Relaxed structures: Fm-3m ZrN(100) on P63/mmc C(0001)

6 cells of ZrN(100) on 12 of C(0001), with [01-3] along [11-20]; the film is strained by +3.3% and −3.6% in the plane and +0.3% along its normal. The learned potential PET-MAD placed the film on the substrate, for up to three pairs of terminations. DFT then relaxed up to 6 Å on each side of the interface, with the rest of the substrate held and the rest of the film rigid, and the same atoms of each slab alone.

The interface (96 C, 36 N and 36 Zr atoms), relaxed in r2SCAN+rVV10:
168
Lattice="-7.368 0 0 2.456 -8.5078 0 0 0 38.4" pbc="T T F"
C -4.931 -7.094 6.859
C -2.475 -7.094 6.859
C -0.019 -7.094 6.859
C -3.703 -6.386 6.859
C -1.247 -6.386 6.859
C 1.209 -6.386 6.859
C -3.703 -4.967 6.859
C -1.247 -4.967 6.859
C 1.209 -4.967 6.859
C -4.931 -4.259 6.859
C -2.475 -4.259 6.859
C -0.019 -4.259 6.859
C -4.931 -2.84 6.859
C -2.475 -2.84 6.859
C -0.019 -2.84 6.859
C -6.159 -2.132 6.859
C -3.703 -2.132 6.859
C -1.247 -2.132 6.859
C -6.159 -0.713 6.859
C -3.703 -0.713 6.859
C -1.247 -0.713 6.859
C -4.931 -0.005 6.859
C -2.475 -0.005 6.859
C -0.019 -0.005 6.859
C -3.69 -7.801 10.363
C -1.234 -7.801 10.363
C 1.222 -7.801 10.363
C -3.69 -6.383 10.362
C -1.234 -6.383 10.362
C 1.222 -6.383 10.362
C -4.918 -5.674 10.363
C -2.462 -5.674 10.363
C -0.006 -5.674 10.363
C -4.918 -4.256 10.362
C -2.462 -4.256 10.362
C -0.006 -4.256 10.362
C -6.146 -3.547 10.363
C -3.69 -3.547 10.363
C -1.234 -3.547 10.363
C -6.146 -2.129 10.362
C -3.69 -2.129 10.362
C -1.234 -2.129 10.362
C -4.918 -1.42 10.363
C -2.462 -1.42 10.363
C -0.006 -1.42 10.363
C -4.918 -0.002 10.362
C -2.462 -0.002 10.362
C -0.006 -0.002 10.362
C -4.94 -7.133 13.694
C -2.486 -7.133 13.701
C -0.029 -7.131 13.695
C -3.713 -6.423 13.699
C -1.258 -6.425 13.7
C 1.2 -6.425 13.693
C -3.71 -5.005 13.697
C -1.256 -5.007 13.7
C 1.201 -5.007 13.693
C -4.939 -4.298 13.691
C -2.482 -4.296 13.696
C -0.027 -4.299 13.694
C -4.943 -2.88 13.688
C -2.485 -2.877 13.693
C -0.03 -2.88 13.691
C -6.171 -2.17 13.688
C -3.715 -2.171 13.688
C -1.257 -2.168 13.688
C -6.166 -0.751 13.691
C -3.709 -0.752 13.691
C -1.255 -0.75 13.69
C -4.937 -0.044 13.695
C -2.482 -0.041 13.689
C -0.026 -0.043 13.69
C -3.67 -3.654 16.945
C -2.438 -0.118 16.945
C -1.205 -7.916 17.05
C 1.241 -7.912 16.976
C 1.252 -6.49 16.957
C -4.899 -5.787 16.954
C 0.024 -5.787 17.045
C -4.894 -4.367 16.98
C -2.447 -4.362 17.045
C 0.018 -4.362 17.036
C -6.128 -3.653 16.994
C -1.21 -3.652 17.035
C -6.127 -2.238 16.956
C -3.667 -2.245 16.966
C -1.205 -2.238 16.985
C -4.895 -1.534 16.993
C -2.435 -1.528 16.968
C 0.025 -1.532 16.953
C 0.018 -0.116 16.996
C -3.673 -7.916 17.052
C -3.671 -6.491 17.05
C -1.202 -6.496 17.11
C -2.446 -5.78 17.107
C -4.897 -0.119 17.053
Zr -0.378 -6.788 19.642
Zr -3.222 -5.383 19.643
Zr -4.879 -8.219 19.692
Zr -6.092 -3.956 19.7
Zr -1.595 -2.541 19.686
Zr -4.47 -1.125 19.677
N -2.616 -7.503 19.827
N -5.488 -6.087 19.804
N -0.988 -4.671 19.824
N -3.862 -3.252 19.812
N -6.714 -1.833 19.799
N -2.196 -0.413 19.811
N -4.869 -8.214 21.949
N -0.364 -6.797 21.925
N -3.24 -5.374 21.924
N -1.59 -2.541 21.946
N -4.469 -1.123 21.943
Zr -2.61 -7.499 22.034
Zr -5.486 -6.087 22.026
Zr -0.994 -4.676 22.033
N -6.105 -3.96 21.953
Zr -3.846 -3.251 22.029
Zr -6.713 -1.831 22.023
Zr -2.216 -0.413 22.029
Zr -4.873 -8.213 24.322
N -2.621 -7.504 24.322
Zr -0.37 -6.795 24.322
N -5.487 -6.086 24.322
Zr -3.235 -5.377 24.322
N -0.984 -4.668 24.322
Zr -6.101 -3.959 24.322
N -3.849 -3.25 24.322
Zr -1.598 -2.541 24.322
N -6.715 -1.832 24.322
Zr -4.463 -1.123 24.322
N -2.212 -0.414 24.322
N -4.873 -8.213 26.62
Zr -2.621 -7.504 26.62
N -0.37 -6.795 26.62
Zr -5.487 -6.086 26.62
N -3.235 -5.377 26.62
Zr -0.984 -4.668 26.62
N -6.101 -3.959 26.62
Zr -3.849 -3.25 26.62
N -1.598 -2.541 26.62
Zr -6.715 -1.832 26.62
N -4.463 -1.123 26.62
Zr -2.212 -0.414 26.62
Zr -4.873 -8.213 28.898
N -2.62 -7.505 28.931
Zr -0.37 -6.795 28.898
N -5.485 -6.087 28.931
Zr -3.236 -5.378 28.898
N -0.983 -4.669 28.931
Zr -6.101 -3.96 28.898
N -3.848 -3.251 28.931
Zr -1.598 -2.542 28.898
N -6.713 -1.833 28.931
Zr -4.464 -1.124 28.898
N -2.211 -0.415 28.931
Zr -2.622 -7.504 31.087
Zr -5.487 -6.086 31.087
Zr -0.985 -4.668 31.087
Zr -3.85 -3.25 31.087
Zr -6.715 -1.832 31.087
Zr -2.213 -0.414 31.087
N -4.87 -8.213 31.291
N -0.368 -6.795 31.291
N -3.233 -5.377 31.291
N -6.098 -3.959 31.291
N -1.596 -2.541 31.291
N -4.461 -1.123 31.291

The strained slab of Fm-3m ZrN(100) alone (36 N and 36 Zr atoms), relaxed in r2SCAN+rVV10:
72
Lattice="-7.368 0 0 2.456 -8.5078 0 0 0 25.6" pbc="T T F"
N -2.634 -7.501 7.016
N -5.499 -6.083 7.016
N -0.997 -4.665 7.016
N -3.862 -3.247 7.016
N -6.727 -1.829 7.016
N -2.224 -0.411 7.016
Zr -4.885 -8.21 7.159
Zr -0.382 -6.792 7.159
Zr -3.247 -5.374 7.159
Zr -6.113 -3.956 7.159
Zr -1.61 -2.538 7.159
Zr -4.476 -1.12 7.159
N -4.885 -8.21 9.331
N -0.382 -6.792 9.331
N -3.247 -5.374 9.331
N -6.113 -3.956 9.331
N -1.61 -2.538 9.331
N -4.475 -1.12 9.331
Zr -2.634 -7.501 9.379
Zr -5.499 -6.083 9.379
Zr -0.996 -4.665 9.379
Zr -3.862 -3.247 9.379
Zr -6.727 -1.829 9.379
Zr -2.224 -0.411 9.379
Zr -4.885 -8.21 11.652
N -2.633 -7.501 11.652
Zr -0.382 -6.792 11.652
N -5.499 -6.083 11.652
Zr -3.247 -5.374 11.652
N -0.996 -4.665 11.652
Zr -6.113 -3.956 11.652
N -3.861 -3.247 11.652
Zr -1.61 -2.538 11.652
N -6.727 -1.829 11.652
Zr -4.475 -1.12 11.652
N -2.224 -0.411 11.652
N -4.885 -8.21 13.95
Zr -2.633 -7.501 13.95
N -0.382 -6.792 13.95
Zr -5.499 -6.083 13.95
N -3.247 -5.374 13.95
Zr -0.996 -4.665 13.95
N -6.113 -3.956 13.95
Zr -3.861 -3.247 13.95
N -1.61 -2.538 13.95
Zr -6.727 -1.829 13.95
N -4.475 -1.12 13.95
Zr -2.224 -0.411 13.95
Zr -4.885 -8.211 16.228
Zr -0.383 -6.793 16.228
Zr -3.248 -5.375 16.228
Zr -6.113 -3.957 16.228
Zr -1.611 -2.539 16.228
Zr -4.476 -1.121 16.228
N -2.632 -7.502 16.261
N -5.498 -6.084 16.261
N -0.995 -4.666 16.261
N -3.86 -3.248 16.261
N -6.726 -1.83 16.261
N -2.223 -0.412 16.261
Zr -2.634 -7.501 18.417
Zr -5.499 -6.083 18.417
Zr -0.997 -4.665 18.417
Zr -3.862 -3.248 18.417
Zr -6.727 -1.829 18.417
Zr -2.225 -0.412 18.417
N -4.883 -8.21 18.621
N -0.38 -6.792 18.621
N -3.245 -5.374 18.621
N -6.11 -3.956 18.621
N -1.608 -2.538 18.621
N -4.473 -1.12 18.621
